Relaxed structures from a DFT study of gaseous InMe; name: methylindium

They can include metastable forms and fragments. An ion may have rearranged or come apart. Learned potentials proposed many of the starting structures.

The cation of InMe (1 C, 3 H and 1 In atoms, charge +1, doublet), relaxed in ωB97X-D3(BJ):
5
pbc="F F F"
In 1.487 1.296 0.381
C -0.247 -0.216 -0.063
H 0.13 -0.738 -0.94
H -1.089 0.453 -0.235
H -0.281 -0.795 0.857

The anion of InMe (1 C, 3 H and 1 In atoms, charge -1, doublet), relaxed in ωB97X-D3(BJ):
5
pbc="F F F"
In 1.534 1.322 0.374
C -0.173 -0.137 -0.026
H 0.09 -0.737 -0.909
H -1.114 0.38 -0.247
H -0.337 -0.828 0.809
